Relaxed structures: amorphous SiO2/HfO2 with an oxide layer of 75% Cs and 25% Mo

Each slab has the added oxide between SiO2 below and HfO2 above. Learned potentials melted, quenched and relaxed it. DFT then relaxed only its middle, for up to 12 steps.

A slab (Cs6Hf24Mo2O105Si24), relaxed in r2SCAN:
161
Lattice="10.5 0 0 0 10.5 0 0 0 31" pbc="T T F"
O 8.038 7.598 5.482
O 9.515 9.741 5.505
O 1.297 8.131 5.568
O 1.598 0.231 5.732
O 1.614 5.299 5.685
O 8.597 4.931 5.868
O 2.584 2.646 5.982
O 6.602 9.758 5.961
Si 8.099 9.102 6.112
Si 0.568 9.525 6.065
O 4.185 0.449 6.443
Si 8.619 6.443 6.446
Si 1.216 6.733 6.408
O 0.085 3.268 6.48
Si 1.607 3.85 6.49
Si 2.69 1.112 6.565
O 10.165 6.702 6.848
Si 9.147 3.828 6.943
O 7.977 2.748 7.109
Si 5.559 10.349 7.101
O 2.138 6.81 7.743
O 8.351 9.051 7.724
O 0.426 9.484 7.691
O 6.371 1.012 7.848
O 7.773 6.522 7.819
O 2.039 4.202 8.008
O 2.243 1.185 8.134
O 9.152 0.88 8.309
Si 7.746 1.691 8.305
O 5.19 9.317 8.333
O 9.245 4.48 8.452
Si 9.56 9.828 8.479
Si 2.451 5.575 8.756
Si 8.066 5.465 8.999
O 4.051 5.562 9.002
O 6.657 4.666 9.079
Si 2.494 1.079 9.735
Si 4.335 9.286 9.712
Si 5.278 4.888 9.826
O 2.976 8.398 9.772
O 9.61 9.234 9.944
O 3.894 0.321 9.98
O 7.714 1.749 10.009
O 1.681 6.13 10.11
O 4.862 3.376 10.245
O 1.217 0.293 10.29
O 8.452 6.026 10.398
O 2.613 2.318 10.795
Si 2.103 7.541 10.851
O 5.144 8.804 11.017
Si 0.135 9.864 10.995
O 5.304 5.782 11.193
Si 8.075 0.88 11.358
O 7.388 9.911 11.445
Si 3.89 3.062 11.481
O 0.964 8.547 11.544
O 9.654 0.457 11.789
O 3.026 7.06 12.089
O 3.292 4.417 12.154
Si 6.107 9.276 12.203
Si 4.084 5.841 12.271
O 7.428 1.754 12.582
O 4.751 2.315 12.635
Cs 9.002 4.75 12.582
O 6.389 8.049 13.203
O 5.564 10.471 13.179
Si 5.993 1.548 13.374
O 4.726 6.02 13.712
Cs 2.632 0.746 14.239
Si 5.97 6.89 14.292
O 7.265 5.996 14.63
O 6.282 1.9 14.908
Cs 8.498 9.588 14.959
O 5.514 7.308 15.779
O 0.427 0.222 15.997
O 3.961 2.57 15.971
O 6.062 4.218 16.188
Si 5.494 2.625 16.274
Mo 6.76 5.9 16.677
O 7.926 7.507 16.863
O 2.938 10.116 16.881
Cs 2.958 5.057 17.035
Cs 9.174 2.563 17.24
O 8.212 5.147 17.429
Mo 1.357 10.465 17.477
O 6.133 2.013 17.64
O 0.286 5.579 18.141
O 5.735 6.019 18.139
O 0.592 8.914 18.093
O 1.25 1.645 18.171
Hf 9.239 6.777 18.225
Cs 5.519 9.209 18.264
O 7.675 0.427 19.666
O 7.758 6.748 19.669
Hf 6.442 1.964 19.769
O 7.639 3.708 19.819
O 2.31 10.444 19.843
O 10.312 3.516 19.925
O 2.286 3.817 19.853
O 2.174 7.122 19.919
O 10.3 0.193 19.966
O 10.156 7.27 19.964
O 5.112 3.6 20.105
Hf 0.864 5.371 20.136
Hf 6.35 5.263 20.158
Hf 0.973 1.879 20.27
Hf 0.866 8.93 20.28
O 4.918 1.07 20.596
O 4.557 8.767 21.031
O 4.69 5.705 21.228
Hf 8.717 0.153 21.374
Hf 3.534 3.816 21.351
Hf 3.589 10.465 21.403
Hf 8.91 3.583 21.456
Hf 3.43 7.228 21.459
Hf 8.703 7.277 21.494
O 9.919 5.412 21.581
O 9.954 8.941 21.723
O 10.018 1.866 21.77
O 2.417 1.954 21.785
O 7.415 1.963 21.818
O 2.199 5.371 21.903
O 7.365 5.409 21.897
O 2.116 8.883 21.946
O 7.482 8.888 21.89
O 3.342 0.159 23.548
O 3.342 7.159 23.547
O 8.593 0.159 23.552
O 3.34 3.659 23.55
O 8.592 3.659 23.554
O 8.594 7.158 23.552
O 0.814 0.159 23.741
O 6.064 0.159 23.745
O 0.812 3.66 23.745
O 6.062 3.657 23.744
O 0.813 7.159 23.744
O 6.066 7.158 23.744
Hf 1.928 1.91 24.031
Hf 7.18 1.909 24.037
Hf 1.928 5.41 24.031
Hf 7.179 5.407 24.035
Hf 1.929 8.909 24.029
Hf 7.18 8.908 24.034
Hf 4.592 0.157 25.134
Hf 9.845 0.157 25.135
Hf 4.591 3.656 25.135
Hf 9.842 3.658 25.138
Hf 4.593 7.157 25.131
Hf 9.843 7.158 25.137
O 3.297 1.91 25.506
O 8.549 1.911 25.512
O 3.296 5.413 25.505
O 8.547 5.41 25.511
O 3.298 8.912 25.504
O 8.548 8.911 25.509
O 0.49 1.907 25.558
O 5.739 1.908 25.561
O 0.49 5.409 25.559
O 5.737 5.406 25.557
O 0.491 8.909 25.557
O 5.739 8.907 25.557

A slab (Cs6Hf24Mo2O105Si24), relaxed in r2SCAN:
161
Lattice="10.5 0 0 0 10.5 0 0 0 31" pbc="T T F"
O 3.55 8.438 5.445
O 6.117 7.909 5.506
O 0.806 8.001 5.639
O 8.722 7.001 5.677
O 2.307 5.9 5.886
O 5.354 0.035 6.104
O 6.654 5.325 6.147
Si 2.321 7.546 6.067
Si 4.986 8.916 6.131
Si 7.18 6.887 6.237
O 6.625 2.439 6.508
Si 10.06 7.42 6.543
Si 6.469 0.862 7.029
O 7.717 10.283 6.973
O 0.992 3.598 7.08
Si 6.401 3.985 7.09
Si 1.484 5.181 7.134
O 0.138 6.085 7.304
O 9.618 8.591 7.595
O 4.889 4.062 7.659
O 7.299 7.582 7.723
O 2.421 7.739 7.681
O 4.834 8.659 7.737
Si 8.091 9.01 7.96
O 7.447 4.266 8.289
Si 1.266 2.675 8.414
O 2.571 5.163 8.36
O 0.709 1.144 8.527
Si 3.432 8.661 8.532
O 2.777 10.134 8.524
O 2.889 2.609 8.606
O 6.251 1.048 8.653
Si 3.678 4.028 8.726
Si 1.505 0.034 9.44
O 7.721 9.479 9.452
O 0.65 3.646 9.594
Si 7.91 4.503 9.788
O 0.828 9.106 9.894
Si 6.752 0.182 9.99
O 9.2 5.456 9.964
O 3.202 8.005 10.019
O 4.141 4.42 10.235
O 1.039 6.353 10.221
O 8.349 3.102 10.401
Si 0.206 4.968 10.426
Si 1.64 7.814 10.54
O 6.641 5.113 10.596
O 5.426 10.064 10.717
O 1.94 0.835 10.751
O 7.65 0.851 11.161
Si 5.382 4.308 11.252
O 5.61 2.729 11.616
Si 8.375 2.187 11.726
O 0.207 4.538 11.984
O 9.9 2.013 12.197
O 1.55 7.93 12.158
Si 4.83 10.168 12.232
Si 2.318 1.119 12.289
O 3.924 0.985 12.432
O 1.856 2.579 12.735
O 3.888 8.916 12.67
O 5.457 4.711 12.861
Cs 8.41 6.461 12.908
O 7.66 2.928 13.005
Si 0.321 3.174 12.954
Si 6.041 3.14 13.212
Si 2.337 8.901 13.191
O 1.718 10.399 13.187
O 6.067 10.184 13.259
O 8.86 9.58 13.467
O 0.035 3.493 14.441
Mo 7.454 9.79 14.42
O 5.578 2.633 14.615
O 2.264 8.324 14.701
O 0.006 6.569 15.007
O 7.092 8.299 15.201
Cs 2.809 4.367 15.391
O 7.487 0.727 15.465
Mo 0.818 7.809 15.88
O 10.107 8.999 16.201
Hf 5.933 1.749 16.6
Cs 8.959 4.681 16.55
O 3.935 1.694 16.7
Cs 9.945 1.299 16.935
Cs 4.144 8.998 16.971
O 1.445 7.141 17.365
O 6.683 3.165 17.605
O 1.86 3.022 17.747
O 1.961 0.247 17.775
Si 2.752 1.667 17.811
O 6.237 0.305 17.862
Cs 6.629 6.874 18.429
O 3.359 1.711 19.332
O 8.327 4.933 19.341
O 0.399 5.195 19.391
O 0.293 8.662 19.421
O 8.412 1.659 19.477
O 2.885 5.32 19.529
O 2.865 8.594 19.521
O 8.036 8.967 19.487
O 0.705 1.671 19.746
Hf 7.117 3.402 19.674
Hf 7.01 0.125 19.782
Hf 1.598 3.597 19.802
Hf 1.466 6.931 19.775
Hf 1.476 10.243 19.832
O 5.513 4.444 20.023
O 6.023 1.9 20.575
O 5.211 10.099 20.596
O 5.205 7.042 20.8
Hf 9.4 5.24 21.024
Hf 9.292 8.62 21.019
Hf 4.21 1.521 21.107
Hf 9.635 1.701 21.129
Hf 4.17 5.337 21.056
Hf 4.076 8.565 21.131
O 0.104 6.939 21.224
O 0.174 3.533 21.295
O 0.051 10.335 21.299
O 3.045 3.365 21.419
O 8.12 3.446 21.528
O 2.8 10.456 21.494
O 2.702 6.939 21.554
O 8.146 6.905 21.553
O 8.052 10.489 21.584
O 3.992 1.684 23.201
O 9.241 1.681 23.2
O 3.992 5.173 23.2
O 9.241 5.178 23.199
O 3.995 8.674 23.195
O 9.247 8.675 23.199
O 1.462 1.676 23.39
O 6.712 1.678 23.394
O 1.463 5.175 23.391
O 6.713 5.176 23.396
O 1.467 8.677 23.398
O 6.718 8.675 23.388
Hf 2.582 3.427 23.682
Hf 7.831 3.427 23.682
Hf 2.582 6.925 23.678
Hf 7.833 6.926 23.681
Hf 2.579 10.428 23.68
Hf 7.83 10.428 23.676
Hf 5.244 1.676 24.786
Hf 10.493 1.677 24.784
Hf 5.244 5.174 24.787
Hf 10.495 5.176 24.785
Hf 5.247 8.674 24.779
Hf 10.494 8.675 24.787
O 3.951 6.927 25.15
O 1.142 3.424 25.208
O 3.948 3.433 25.16
O 6.392 3.423 25.211
O 9.199 3.433 25.157
O 1.144 6.924 25.207
O 6.394 6.928 25.208
O 9.201 6.928 25.157
O 1.138 10.428 25.209
O 3.947 10.429 25.151
O 6.389 10.423 25.201
O 9.195 10.43 25.152

A slab (Cs6Hf24Mo2O105Si24), relaxed in r2SCAN:
161
Lattice="10.5 0 0 0 10.5 0 0 0 31" pbc="T T F"
O 10.174 3.996 5.449
O 0.719 6.55 5.517
O 10.313 9.225 5.609
O 9.475 1.37 5.84
O 7.575 3.194 5.751
O 2.319 4.42 5.827
O 6.128 1.006 5.927
O 4.923 3.544 6.101
Si 0.816 5 6.081
Si 9.132 2.937 6.157
Si 0.765 8.012 6.22
O 2.261 8.677 6.28
Si 6.217 2.586 6.428
O 4.152 6.164 6.369
Si 10.264 0.127 6.494
O 5.412 8.695 6.503
Si 3.755 4.588 6.6
O 3.888 0.28 6.68
O 1.303 0.606 6.71
Si 5.433 10.312 6.821
Si 2.505 10.096 7.083
Si 4.936 7.294 7.246
O 0.504 5.069 7.679
O 6.242 6.45 7.693
O 9.269 3.171 7.761
O 0.287 7.834 7.765
O 9.679 10.195 7.957
O 6.409 2.52 8.053
O 8.171 8.088 8.114
O 3.454 4.271 8.164
O 6.099 10.469 8.304
Si 9.75 4.507 8.546
Si 9.619 8.668 8.514
O 4.032 7.667 8.55
O 8.523 5.543 8.673
Si 7.463 6.754 8.686
O 2.544 9.824 8.675
Si 6.594 1.3 9.114
Si 3.317 8.704 9.524
Si 4.231 3.582 9.706
O 4.943 2.039 9.781
O 10.261 3.983 9.938
O 9.854 8.404 10.077
O 7.739 1.035 10.182
O 6.939 7.107 10.173
O 5.546 4.471 10.276
O 2.241 7.897 10.397
O 4.402 9.414 10.485
O 2.964 3.864 10.759
Si 9.713 3.667 11.406
O 8.132 4.117 11.458
Si 6.475 4.295 11.634
Si 8.508 0.923 11.655
O 9.65 2.065 11.717
Si 9.701 8.512 11.672
Si 6.951 7.186 11.786
O 9.342 10.066 11.912
Si 2.144 7.626 11.98
Si 4.672 9.33 12.074
O 0.454 4.277 12.25
Si 2.192 4.4 12.179
O 8.498 7.56 12.227
O 2.342 6.068 12.283
O 5.984 8.385 12.326
O 5.888 3.025 12.442
O 6.447 5.765 12.369
O 0.614 8.117 12.395
O 4.919 0.326 12.637
O 3.309 8.584 12.68
O 7.421 0.998 12.808
Si 5.924 1.575 13.245
Cs 1.759 0.929 13.313
O 2.679 3.659 13.458
O 5.764 1.639 14.787
Cs 0.308 6.047 14.958
Cs 6.772 9.396 15.402
O 5.588 5.796 15.498
O 1.739 9.391 15.485
O 9.527 9.53 15.791
O 8.301 5.57 15.982
Cs 3.822 3.123 16.313
Cs 8.652 2.318 16.565
Mo 0.499 9.456 16.719
Mo 6.756 5.728 16.774
Cs 3.603 7.557 16.809
O 0.755 0.644 17.353
O 6.345 4.072 17.423
O 6.456 7.445 17.395
O 0.705 7.743 17.355
O 2.179 2.463 19.132
O 2.188 5.804 19.09
O 7.447 5.796 19.08
O 2.154 9.359 19.095
O 10.166 9.412 19.109
O 7.432 2.243 19.189
O 4.946 2.288 19.226
O 10.185 2.463 19.22
O 10.206 5.791 19.242
O 4.954 5.859 19.186
O 4.935 9.377 19.189
O 7.417 9.451 19.167
Hf 0.997 0.676 19.467
Hf 6.242 4.042 19.522
Hf 0.952 7.569 19.474
Hf 6.27 7.645 19.491
Hf 6.246 0.588 19.689
Hf 0.998 4.132 19.659
Hf 8.83 2.343 20.727
Hf 3.566 2.375 20.702
Hf 8.813 5.841 20.686
Hf 3.598 5.868 20.682
Hf 3.542 9.346 20.671
Hf 8.85 9.373 20.673
O 2.459 0.628 20.893
O 7.703 4.088 20.939
O 2.444 7.59 20.886
O 7.719 7.603 20.892
O 2.44 4.134 21.044
O 7.689 0.592 21.087
O 10.223 0.618 21.114
O 4.955 4.099 21.142
O 4.964 7.611 21.137
O 10.214 7.637 21.117
O 4.946 0.593 21.207
O 10.21 4.109 21.215
O 3.811 2.368 22.835
O 9.062 2.37 22.84
O 3.803 5.854 22.838
O 9.053 5.854 22.84
O 3.81 9.358 22.837
O 9.062 9.358 22.838
O 1.086 2.36 23.03
O 6.337 2.363 23.032
O 1.079 5.856 23.034
O 6.329 5.862 23.039
O 1.086 9.354 23.026
O 6.332 9.359 23.033
Hf 5.221 0.612 23.321
Hf 10.472 0.607 23.32
Hf 5.215 4.111 23.325
Hf 10.462 4.106 23.326
Hf 5.215 7.609 23.325
Hf 10.467 7.605 23.322
Hf 2.553 2.359 24.418
Hf 7.804 2.362 24.422
Hf 2.548 5.854 24.422
Hf 7.799 5.859 24.425
Hf 2.552 9.355 24.417
Hf 7.802 9.359 24.419
O 1.405 0.605 24.845
O 3.844 0.611 24.786
O 6.655 0.611 24.848
O 9.095 0.612 24.787
O 3.839 4.108 24.796
O 9.089 4.11 24.801
O 1.401 7.608 24.85
O 3.84 7.607 24.793
O 9.092 7.607 24.791
O 1.398 4.106 24.852
O 6.648 4.11 24.854
O 6.651 7.614 24.855

A slab (Cs6Hf24Mo2O105Si24), relaxed in r2SCAN:
161
Lattice="10.5 0 0 0 10.5 0 0 0 31" pbc="T T F"
O 3.506 0.895 5.408
O 6.03 0.002 5.535
O 8.492 1.073 5.636
O 0.724 1.404 5.558
O 3.828 8.836 5.847
Si 4.524 10.298 6.071
Si 2.151 1.126 6.291
Si 9.848 1.529 6.415
O 1.508 7.546 6.408
Si 7.138 0.727 6.481
O 4.62 3.964 6.52
O 7.426 4.479 6.464
O 1.972 4.996 6.617
O 9.909 5.659 6.698
O 9.697 3.078 6.822
Si 2.565 8.672 6.891
O 1.912 10.171 7.013
O 6.497 2.115 7.051
Si 6.124 3.7 7.123
Si 0.924 6.165 7.082
O 2.488 2.455 7.187
Si 3.104 3.962 7.187
Si 8.919 4.444 7.17
O 4.598 0.019 7.709
O 9.974 0.565 7.728
O 7.571 10.186 7.664
O 3.237 8.404 8.365
Si 8.942 10.105 8.546
O 6.092 4.233 8.666
O 3.309 4.565 8.652
O 0.801 6.593 8.651
O 8.658 4.427 8.789
O 9.435 8.549 8.781
Si 4.135 9.627 8.994
Si 4.663 4.052 9.482
O 4.479 2.473 9.643
Si 10.38 7.515 9.592
O 5.311 8.977 9.884
O 8.607 0.036 10.074
O 3.462 0.163 10.056
Si 8.424 5.235 10.178
O 7.022 6.058 10.265
O 9.536 6.415 10.433
O 0.831 8.405 10.546
Si 4.07 1.474 10.84
O 4.804 4.77 10.912
O 8.467 4.172 11.387
Si 5.922 5.828 11.435
Si 5.439 8.703 11.478
Si 8.264 10.034 11.585
O 0.988 0.404 11.741
O 5.401 1.22 11.725
O 2.894 2.164 11.705
O 5.106 7.157 11.747
O 7.008 9 11.781
Si 0.657 9.341 11.862
O 9.556 9.24 12.236
O 7.907 0.828 12.433
O 4.332 9.354 12.465
Cs 1.183 5.088 12.574
Si 1.808 1.472 12.733
O 6.675 5.439 12.799
Si 7.825 4.237 12.933
O 1.726 8.698 12.923
Si 6.443 1.394 13.012
O 6.849 2.964 13.183
O 0.927 2.48 13.518
Si 3.087 9.457 13.489
O 2.715 0.495 13.709
O 8.919 4.567 13.996
O 6.07 0.691 14.355
Cs 8.077 7.536 14.603
O 3.403 8.744 14.926
Cs 9.18 1.568 15.008
O 2.575 6.058 15.606
O 0.611 7.951 15.727
Mo 2.268 7.7 16.049
O 1.356 0.326 16.534
Cs 10.367 4.925 16.577
Cs 4.929 4.745 16.941
O 7.633 5.645 16.885
Cs 5.158 10.345 16.953
Mo 1.213 1.457 17.804
O 2.537 2.637 17.807
O 2.662 7.881 17.774
O 10.033 2.131 17.942
Si 7.756 6.774 17.967
O 9.228 7.498 18.012
O 6.454 7.774 18.017
O 1.51 0.773 19.427
O 7.718 6.316 19.601
O 0.958 6.345 19.674
O 4.374 6.476 19.733
O 4.509 1.247 19.775
O 7.783 1.22 19.778
O 7.817 3.711 19.828
O 4.373 9.003 19.826
O 0.905 3.434 19.943
O 4.482 3.736 19.868
O 0.888 8.875 19.857
Hf 9.46 2.53 20.032
Hf 2.649 7.637 20.012
Hf 9.733 7.689 19.973
O 7.939 8.869 20.014
Hf 6.051 7.755 20.058
Hf 2.829 2.494 20.171
Hf 6.159 2.396 20.319
O 9.829 0.977 21.232
Hf 0.897 5.062 21.271
Hf 7.859 5.13 21.328
Hf 4.405 5.18 21.335
Hf 4.414 10.34 21.345
Hf 7.95 10.312 21.335
O 9.614 6.221 21.418
Hf 0.972 10.232 21.36
O 2.624 6.246 21.545
O 2.658 1.033 21.585
O 6.153 6.288 21.566
O 6.165 1.007 21.724
O 9.579 3.712 21.75
O 2.708 3.749 21.772
O 6.169 3.748 21.832
O 2.672 8.949 21.753
O 6.116 9.017 21.776
O 9.721 9.009 21.817
O 0.918 4.886 23.459
O 4.403 4.886 23.459
O 7.908 4.885 23.455
O 0.917 10.137 23.462
O 4.412 10.135 23.466
O 7.915 10.136 23.468
O 0.917 2.359 23.661
O 4.415 2.359 23.659
O 7.919 2.36 23.656
O 0.911 7.611 23.654
O 4.41 7.61 23.66
O 7.912 7.61 23.651
Hf 2.665 3.477 23.947
Hf 6.165 3.476 23.941
Hf 9.668 3.474 23.943
Hf 2.661 8.727 23.947
Hf 9.663 8.727 23.946
Hf 6.162 8.727 23.95
Hf 4.416 0.89 25.05
Hf 7.918 0.893 25.05
Hf 0.911 6.141 25.044
Hf 4.408 6.138 25.044
Hf 7.91 6.14 25.039
Hf 0.917 0.888 25.05
O 2.662 4.847 25.421
O 6.158 4.846 25.409
O 9.662 4.849 25.41
O 2.664 10.096 25.422
O 6.165 10.097 25.423
O 9.67 10.097 25.42
O 2.668 2.039 25.477
O 6.169 2.039 25.47
O 9.666 2.04 25.477
O 2.657 7.29 25.474
O 6.163 7.287 25.472
O 9.658 7.289 25.471

A slab (Cs6Hf24Mo2O105Si24), relaxed in r2SCAN:
161
Lattice="10.5 0 0 0 10.5 0 0 0 31" pbc="T T F"
O 4.682 3.587 5.468
O 5.248 6.187 5.545
O 3.889 1.062 5.552
O 7.399 4.626 5.58
O 4.439 8.883 5.642
O 2.062 2.992 5.905
O 0.279 1.008 5.984
Si 5.783 4.693 5.963
Si 3.622 2.554 6.191
O 9.86 3.636 6.156
O 8.658 9.953 6.241
O 9.553 6.292 6.314
Si 5.192 7.603 6.34
Si 4.602 10.347 6.349
O 6.201 0.14 6.517
Si 0.587 2.57 6.477
Si 8.778 4.847 6.48
O 6.732 8.081 6.617
O 0.325 8.695 6.752
Si 10.162 10.208 6.782
Si 7.301 9.563 7.02
Si 10.303 7.266 7.405
O 5.727 4.439 7.556
O 4.367 7.405 7.71
O 3.867 2.398 7.811
O 4.069 10.345 7.895
O 8.222 4.952 8.027
O 1.017 6.368 8.021
O 0.714 2.523 8.092
O 10.142 0.188 8.336
O 9.318 7.638 8.65
O 7.586 9.566 8.622
Si 6.739 4.906 8.713
Si 4.22 1.172 8.836
Si 10.347 1.604 9.103
Si 4.479 6.776 9.184
O 3.238 5.718 9.338
O 5.98 6.189 9.325
O 8.941 2.354 9.39
O 5.698 1.34 9.52
Si 1.635 5.965 9.467
Si 8.502 8.648 9.612
O 6.86 3.907 9.945
O 3.204 0.981 10.078
O 0.963 4.65 10.187
O 4.294 7.872 10.343
O 0.587 1.418 10.496
Si 8.14 3.154 10.547
O 1.315 7.212 10.464
O 9.488 9.474 10.624
O 7.535 7.865 10.665
Si 6.154 1.172 11.092
O 9.075 4.267 11.278
O 6.507 10.135 11.357
O 7.451 2.051 11.513
Si 0.16 4.462 11.604
Si 3.484 0.746 11.675
Si 4.117 8.181 11.927
Si 6.958 8.707 11.944
O 4.854 1.56 11.985
O 3.631 9.697 12.031
Si 0.708 1.546 12.095
Si 1.315 7.185 12.093
Si 9.71 9.453 12.245
O 2.236 1.289 12.519
O 0.493 3.12 12.464
O 0.586 5.76 12.506
O 2.893 7.263 12.532
O 5.627 7.994 12.569
O 0.394 8.399 12.634
O 10.182 0.445 12.717
O 8.277 8.969 12.901
Cs 3.465 4.032 13.945
O 4.608 1.736 14.994
O 3.971 9.533 15.514
O 2.624 6.098 15.72
Cs 9.672 6.327 15.87
O 1.989 0.941 16.026
Mo 3.726 0.667 16.081
O 2.999 3.623 16.767
Cs 10.306 2.748 17.15
Cs 6.41 8.644 17.121
Cs 6.291 3.337 17.193
Mo 2.811 5.28 17.272
Cs 1.378 8.757 17.436
O 4.432 0.738 17.769
O 7.956 5.972 17.75
O 7.982 0.979 17.861
O 1.125 5.643 17.892
O 4.395 5.893 17.867
O 2.813 4.62 19.641
O 9.871 7.175 19.594
O 6.18 7.301 19.622
Hf 8.242 0.614 19.688
O 2.63 1.854 19.728
O 9.976 1.89 19.737
O 9.751 4.631 19.745
O 6.259 4.71 19.747
Hf 8.045 6.01 19.66
O 2.744 7.13 19.707
O 2.662 9.848 19.742
O 9.94 9.871 19.694
O 6.243 10.168 19.773
Hf 4.341 0.563 19.898
Hf 0.974 5.945 20.043
Hf 4.564 6.045 20.032
Hf 1.036 0.733 20.317
O 4.758 2.234 20.941
O 7.798 2.238 20.87
Hf 2.793 3.32 21.182
Hf 9.721 3.318 21.231
Hf 9.739 8.498 21.233
Hf 6.319 8.636 21.213
Hf 6.321 3.506 21.323
O 8.005 7.427 21.305
Hf 2.755 8.476 21.289
O 0.998 7.381 21.528
O 4.543 7.45 21.517
O 1.04 2.185 21.681
O 8.058 4.647 21.746
O 1.052 4.66 21.652
O 4.478 4.702 21.704
O 8.08 9.923 21.667
O 4.436 9.98 21.666
O 1.037 9.89 21.789
O 2.772 3.523 23.382
O 6.271 3.522 23.381
O 9.767 3.524 23.384
O 2.782 8.773 23.378
O 6.283 8.772 23.383
O 9.777 8.775 23.379
O 2.775 0.802 23.572
O 6.276 0.801 23.579
O 9.775 0.805 23.576
O 2.776 6.051 23.576
O 6.278 6.052 23.578
O 9.777 6.052 23.577
Hf 1.025 4.938 23.865
Hf 4.526 4.939 23.863
Hf 8.025 4.937 23.866
Hf 1.025 10.19 23.858
Hf 4.525 10.188 23.862
Hf 8.026 10.188 23.865
Hf 2.772 2.274 24.965
Hf 6.272 2.276 24.967
Hf 9.772 2.274 24.969
Hf 2.779 7.526 24.964
Hf 6.28 7.525 24.968
Hf 9.779 7.525 24.966
O 1.018 3.57 25.338
O 4.521 3.573 25.339
O 8.016 3.57 25.342
O 1.028 8.821 25.331
O 4.53 8.824 25.339
O 8.031 8.821 25.341
O 1.024 1.127 25.389
O 4.52 1.13 25.388
O 8.024 1.127 25.393
O 1.029 6.379 25.392
O 4.528 6.382 25.388
O 8.03 6.378 25.393

A slab (Cs6Hf24Mo2O105Si24), relaxed in r2SCAN:
161
Lattice="10.5 0 0 0 10.5 0 0 0 31" pbc="T T F"
O 6.951 3.549 5.438
O 6.337 0.711 5.508
O 4.456 2.57 5.809
O 8.089 6.135 5.764
O 9.718 8.455 5.821
Si 6.037 2.273 5.95
O 7.079 8.586 5.99
O 1.895 8.942 5.973
O 0.237 0.528 6.115
O 2.039 2.406 6.446
Si 7.242 4.876 6.411
Si 8.378 7.651 6.356
Si 0.393 9.435 6.414
Si 6.135 9.835 6.43
O 3.613 6.975 6.5
O 4.548 9.423 6.48
O 5.799 5.492 6.804
Si 3.227 8.515 6.827
O 9.952 2.892 6.936
Si 0.662 1.818 7.021
Si 3.451 2.865 7.065
O 3.433 4.455 7.347
Si 4.321 5.8 7.37
O 6.229 2.314 7.548
O 8.01 4.345 7.755
O 8.595 7.397 7.944
O 6.647 10.227 7.927
O 0.296 9.447 8.027
Si 8.977 3.139 8.219
O 2.76 8.645 8.402
Si 6.831 1.205 8.548
O 3.767 2.085 8.482
O 0.946 1.65 8.632
O 8.358 1.677 8.65
O 4.397 6.359 8.867
Si 1.286 8.733 9.089
O 0.512 7.299 9.266
Si 9.377 7.456 9.384
O 9.782 3.492 9.634
O 5.943 1.371 9.874
Si 4.317 1.543 9.971
Si 0.305 2.076 10.043
O 8.918 6.086 10.135
O 9.115 8.837 10.195
O 3.648 0.124 10.359
Si 4.127 6.204 10.427
O 1.402 9.55 10.47
O 1.503 2.911 10.64
O 3.256 4.867 10.664
O 9.996 0.949 10.801
Si 9.576 4.845 10.93
O 5.609 6.33 11.136
O 3.252 7.38 11.086
O 0.632 5.213 11.25
O 4.155 2.429 11.335
Si 1.942 4.285 11.396
Si 9.43 9.956 11.407
Si 2.541 10.159 11.476
O 5.639 9.101 11.803
O 7.91 10.38 11.865
O 8.788 4.188 12.068
Si 5.77 7.524 12.234
O 2.167 1.021 12.3
O 10.227 9.429 12.639
Si 3.219 2.235 12.706
Si 3.059 7.553 12.743
O 2.834 9.172 12.726
O 2.354 3.656 12.83
Si 6.918 9.511 12.809
O 7.227 7.79 12.952
Cs 6.862 2.585 13.177
O 4.598 7.232 13.337
O 2.058 6.587 13.424
Cs 9.868 6.72 13.912
O 3.967 2.039 14.065
O 6.673 10.122 14.231
Cs 0.73 0.208 14.85
Cs 3.333 4.857 15.342
O 9.116 4.341 15.769
Cs 6.329 7.714 15.919
O 3.376 8.12 15.953
O 6.376 4.436 16.165
Cs 4.846 0.679 16.308
O 0.67 8.052 16.488
Mo 7.909 4.388 16.98
Mo 2.22 8.046 17.237
O 8.07 2.882 17.987
O 8.109 5.924 17.962
O 2.54 6.385 17.965
O 2.498 9.695 17.995
O 3.914 4.396 19.744
O 9.051 0.839 19.793
O 6.547 0.866 19.785
O 3.836 1.073 19.759
O 1.376 4.41 19.824
O 1.315 7.99 19.773
O 3.8 7.995 19.803
O 6.534 8.065 19.767
O 9.036 8.096 19.774
O 1.356 1.076 19.864
O 6.871 4.463 19.902
Hf 7.763 6.425 19.947
Hf 7.771 2.503 19.977
Hf 2.688 6.198 20.018
Hf 2.632 9.786 20.061
Hf 2.702 2.738 20.244
Hf 7.907 9.717 20.276
O 9.397 2.925 21.114
O 9.389 6.021 21.081
Hf 0.003 7.972 21.244
Hf 5.196 0.974 21.33
Hf 10.484 0.979 21.278
Hf 5.316 4.479 21.287
Hf 5.17 7.985 21.313
Hf 0.151 4.488 21.377
O 4.14 6.184 21.509
O 4.086 9.762 21.555
O 6.636 2.65 21.739
O 4.11 2.751 21.67
O 6.646 6.296 21.732
O 1.345 9.732 21.722
O 9.354 9.714 21.677
O 1.382 2.724 21.835
O 1.387 6.253 21.754
O 6.606 9.725 21.823
O 0.224 0.982 23.442
O 5.472 0.983 23.449
O 0.224 4.483 23.444
O 5.473 4.482 23.45
O 0.224 7.982 23.444
O 5.474 7.982 23.449
O 2.751 0.978 23.644
O 7.999 0.978 23.645
O 2.751 4.478 23.642
O 8 4.479 23.644
O 2.752 7.978 23.641
O 8.002 7.977 23.645
Hf 1.639 2.728 23.927
Hf 6.887 2.728 23.933
Hf 1.638 6.228 23.927
Hf 6.888 6.228 23.933
Hf 1.639 9.728 23.928
Hf 6.888 9.727 23.933
Hf 4.224 0.976 25.034
Hf 9.476 0.977 25.028
Hf 4.223 4.477 25.033
Hf 9.475 4.478 25.029
Hf 4.223 7.976 25.032
Hf 9.476 7.976 25.031
O 0.271 2.729 25.399
O 5.52 2.729 25.407
O 0.272 6.23 25.401
O 5.519 6.231 25.407
O 0.271 9.731 25.401
O 5.519 9.729 25.405
O 3.078 2.728 25.455
O 8.331 2.728 25.455
O 3.078 6.227 25.454
O 8.33 6.227 25.457
O 3.079 9.727 25.456
O 8.331 9.727 25.456
